Relaxed structures: I4/mcm KInTe2(110) on R-3m Tl2O(0001)

1 cell of KInTe2(110) on 4 of Tl2O(0001), with [1-11] along [1-210]; the film is strained by −0.2% and −4.2% in the plane and +1.4% along its normal. The learned potential PET-MAD placed the film on the substrate, for up to three pairs of terminations. DFT then relaxed up to 6 Å on each side of the interface, with the rest of the substrate held and the rest of the film rigid, and the same atoms of each slab alone.

The interface (8 In, 8 K, 16 O, 16 Te and 32 Tl atoms), relaxed in r2SCAN+rVV10:
80
Lattice="7.025 0 0 -3.5125 6.0838 0 0 0 64" pbc="T T F"
Tl 1.756 1.011 7.413
Tl 5.268 1.011 7.413
Tl 0 4.053 7.413
Tl 3.512 4.053 7.413
O 1.75 3.038 8.921
O 5.263 3.038 8.921
O -0.006 6.08 8.921
O 3.507 6.08 8.921
Tl 0 2.027 10.436
Tl 3.513 2.027 10.436
Tl -1.756 5.069 10.436
Tl 1.756 5.069 10.436
Tl 0 0 13.777
Tl 3.512 0 13.777
Tl -1.756 3.042 13.777
Tl 1.756 3.042 13.777
O 0 2.028 15.292
O 3.513 2.028 15.292
O -1.756 5.07 15.292
O 1.756 5.07 15.292
Tl 1.756 1.014 16.802
Tl 5.269 1.014 16.802
Tl 0 4.056 16.802
Tl 3.513 4.056 16.802
Tl 0 0 20.15
Tl 3.513 0 20.15
Tl -1.756 3.042 20.15
Tl 1.756 3.042 20.15
O 0 2.028 21.659
O 3.513 2.028 21.659
O -1.756 5.07 21.659
O 1.756 5.07 21.659
Tl 1.756 1.014 23.174
Tl 5.269 1.014 23.174
Tl 0 4.056 23.174
Tl 3.513 4.056 23.174
Tl 0.019 2.03 26.527
Tl 3.492 2.031 26.527
Tl -1.759 5.087 26.511
Tl 1.758 5.061 26.527
O 5.261 1.043 27.978
O -0.051 4.064 28.02
O 3.56 4.054 28.032
O 1.757 0.997 28.103
Tl -1.755 3.049 29.497
Tl 0.003 6.075 29.532
Tl 3.507 6.074 29.536
Tl 1.756 3.048 29.616
K 5.291 1.121 32.592
Te 1.782 1.169 33.067
In 0.903 2.673 35.312
Te 5.152 3.115 35.337
In -0.884 5.722 35.309
Te 1.894 5.279 35.357
Te 1.765 1.153 37.51
K 5.278 1.153 38.418
K 3.523 4.196 38.41
Te 0.007 4.194 39.3
Te 6.905 0.051 41.505
Te 3.65 2.256 41.503
In 0.877 2.676 41.506
In -0.858 5.718 41.503
Te 0.005 4.196 43.71
K 5.279 1.154 44.589
K 3.522 4.195 44.597
Te 1.763 1.152 45.479
In 0.898 2.676 47.683
Te 5.149 3.093 47.685
Te 1.894 5.298 47.683
In -0.879 5.718 47.685
Te 1.761 1.154 49.889
K 5.278 1.153 50.777
K 3.523 4.196 50.769
Te 0.007 4.194 51.674
Te 6.909 0.071 53.829
Te 3.644 2.235 53.834
In 0.866 2.679 53.875
In -0.849 5.71 53.876
Te -0.003 4.188 56.117
K 3.508 4.205 56.581

The strained slab of I4/mcm KInTe2(110) alone (8 In, 8 K and 16 Te atoms), relaxed in r2SCAN+rVV10:
32
Lattice="7.025 0 0 -3.5125 6.0838 0 0 0 38.4" pbc="T T F"
K 5.262 1.161 7.213
Te 1.751 1.145 7.677
In 0.904 2.667 9.918
In -0.893 5.72 9.919
Te 5.149 3.112 9.964
Te 1.885 5.275 9.96
Te 1.76 1.151 12.12
K 5.275 1.152 13.024
K 3.52 4.195 13.016
Te 0.003 4.193 13.906
Te 6.902 0.05 16.111
Te 3.647 2.255 16.11
In 0.874 2.675 16.112
In -0.862 5.717 16.11
Te 0.002 4.195 18.316
K 5.276 1.153 19.196
K 3.518 4.194 19.204
Te 1.76 1.151 20.085
In 0.895 2.675 22.289
Te 5.146 3.092 22.291
Te 1.891 5.297 22.289
In -0.882 5.717 22.292
Te 1.758 1.153 24.495
K 5.275 1.152 25.383
K 3.52 4.195 25.375
Te 0.004 4.193 26.28
Te 6.906 0.07 28.436
Te 3.641 2.233 28.441
In 0.863 2.678 28.482
In -0.852 5.709 28.482
Te -0.006 4.187 30.723
K 3.505 4.204 31.187

The interface (8 In, 8 K, 16 O, 16 Te and 32 Tl atoms), relaxed in r2SCAN+rVV10:
80
Lattice="7.025 0 0 -3.5125 6.0838 0 0 0 64" pbc="T T F"
Tl 1.757 1.016 7.336
Tl 5.27 1.016 7.336
Tl 0.001 4.058 7.336
Tl 3.513 4.058 7.336
O 3.508 0.001 8.842
O 7.02 0.001 8.842
O 1.752 3.043 8.842
O 5.264 3.043 8.842
Tl 0.001 2.033 10.359
Tl 3.514 2.033 10.359
Tl -1.755 5.074 10.359
Tl 1.757 5.074 10.359
Tl 1.756 1.014 13.791
Tl 5.269 1.014 13.791
Tl 0 4.056 13.791
Tl 3.513 4.056 13.791
O 0 0 15.301
O 3.512 0 15.301
O -1.756 3.042 15.301
O 1.756 3.042 15.301
Tl 0 2.028 16.816
Tl 3.513 2.028 16.816
Tl -1.756 5.07 16.816
Tl 1.756 5.07 16.816
Tl 0 0 20.152
Tl 3.512 0 20.152
Tl -1.756 3.042 20.152
Tl 1.756 3.042 20.152
O 0 2.028 21.668
O 3.513 2.028 21.668
O -1.756 5.07 21.668
O 1.756 5.07 21.668
Tl 1.756 1.014 23.177
Tl 5.269 1.014 23.177
Tl 0 4.056 23.177
Tl 3.513 4.056 23.177
Tl 0.04 0.018 26.602
Tl 3.511 0.019 26.602
Tl 1.778 3.048 26.603
Tl -1.738 3.076 26.585
O 1.771 5.113 28.046
O 3.582 2.043 28.104
O -0.03 2.053 28.087
O -1.732 5.068 28.179
Tl 5.293 1.038 29.565
Tl 0.027 4.064 29.61
Tl 3.531 4.062 29.609
Tl 1.778 1.036 29.691
K 1.846 5.228 32.667
Te -1.659 5.277 33.142
In 0.98 0.702 35.387
Te 5.229 1.143 35.412
Te 1.971 3.307 35.431
In -0.807 3.75 35.385
Te -1.669 5.268 37.585
K 3.603 2.228 38.484
K 1.845 5.269 38.492
Te 0.086 2.226 39.374
Te 3.73 0.288 41.578
In 0.957 0.707 41.58
In -0.779 3.75 41.577
Te 3.472 4.167 41.579
Te 0.084 2.228 43.784
K 3.601 2.227 44.671
K 1.846 5.269 44.663
Te -1.67 5.268 45.553
In 0.978 0.708 47.757
Te 5.228 1.125 47.759
Te 1.974 3.33 47.757
In -0.799 3.749 47.76
Te -1.672 5.269 49.963
K 3.603 2.228 50.843
K 1.845 5.269 50.851
Te 0.087 2.225 51.748
Te 3.724 0.266 53.908
In 0.946 0.711 53.95
Te 3.476 4.187 53.903
In -0.769 3.742 53.95
Te 0.077 2.22 56.191
K 3.588 2.237 56.655
